Relaxed point defects in Y3Ga5O12 (Ia-3d)

Each is one defect in a periodic cell, named by the atoms that it adds and removes. Nearby atoms may have rearranged, and its site needn't be the most stable one. Unless it was free, the lattice is the bulk crystal's, which may come from another functional.

Ga in place of one Y atom (Ga21O48Y11, charge -1, atomic moments summing to 0.9 μB), loosely relaxed in r2SCAN:
80
Lattice="6.1412 6.1412 -6.1412 6.1412 6.1412 6.1412 6.1412 -6.1412 -6.1412" pbc="T T T"
O 11.946 0.697 -10.446
Ga 10.8 -0.011 -9.203
Ga 9.211 3.051 -9.2
O 13.515 2.455 -8.854
O 9.563 1.206 -8.522
Ga 12.283 3.07 -7.66
O 8.528 3.379 -7.364
O 7.982 -0.348 -6.817
O 6.827 -4.303 -6.482
O 11.594 1.838 -6.464
O 12.966 4.294 -6.449
Ga 9.218 -1.546 -6.139
Ga 6.132 -0.017 -6.131
Y 9.217 1.522 -6.133
Ga 9.213 4.59 -6.14
Y 15.362 4.596 -6.126
Ga 6.154 6.125 -6.108
Ga 12.283 6.13 -6.121
O 6.823 1.822 -5.806
O 10.449 -0.348 -5.456
O 7.979 5.784 -5.528
O 14.129 6.465 -5.436
O 8.526 -2.729 -4.909
O 14.673 2.737 -4.892
O 9.9 3.394 -4.908
Y 6.159 -3.115 -4.577
Ga 6.142 3.051 -4.6
Y 12.277 3.063 -4.59
O 6.481 -0.691 -4.286
O 12.609 0.679 -4.281
O 11.931 5.452 -4.277
O 9.553 7.378 -3.772
O 8.885 1.213 -3.748
O 15.706 4.906 -3.731
O 4.909 2.366 -3.4
O 7.373 3.681 -3.404
O 13.506 8.507 -3.395
Y 4.605 -0.015 -3.056
Ga 7.683 -0.014 -3.059
Y 10.748 -0.012 -3.058
Ga 3.079 3.06 -3.053
Ga 9.199 3.08 -3.064
Ga 10.693 6.134 -3.06
Y 13.816 6.126 -3.055
Ga 9.2 9.177 -3.055
Ga 7.673 6.084 -3.024
O 4.9 -2.394 -2.715
O 11.046 2.386 -2.722
O 13.513 3.746 -2.72
O 8.887 -1.234 -2.37
O 2.732 1.216 -2.38
O 9.522 4.901 -2.356
O 6.486 0.665 -1.828
O 5.832 5.428 -1.83
O 11.929 6.803 -1.834
Y 6.157 3.076 -1.536
Ga 12.275 3.069 -1.523
Y 12.274 9.197 -1.525
O 8.529 2.711 -1.209
O 3.756 3.39 -1.217
O 9.902 8.865 -1.209
O 4.313 -0.356 -0.677
O 10.445 0.327 -0.669
O 7.981 6.474 -0.6
O 11.597 4.288 -0.317
Y 3.052 1.505 0.044
Ga 9.22 1.525 0.022
Y 9.196 4.609 -0.004
Ga 6.155 6.136 -0.007
Ga 9.212 7.672 0.021
O 5.466 1.826 0.338
O 11.592 10.421 0.347
O 6.824 4.28 0.361
O 10.446 6.472 0.706
O 9.888 2.731 1.246
Ga 6.133 3.048 1.546
O 8.868 4.898 2.405
O 4.908 3.74 2.743
Ga 7.671 6.13 3.084
O 6.466 5.44 4.305
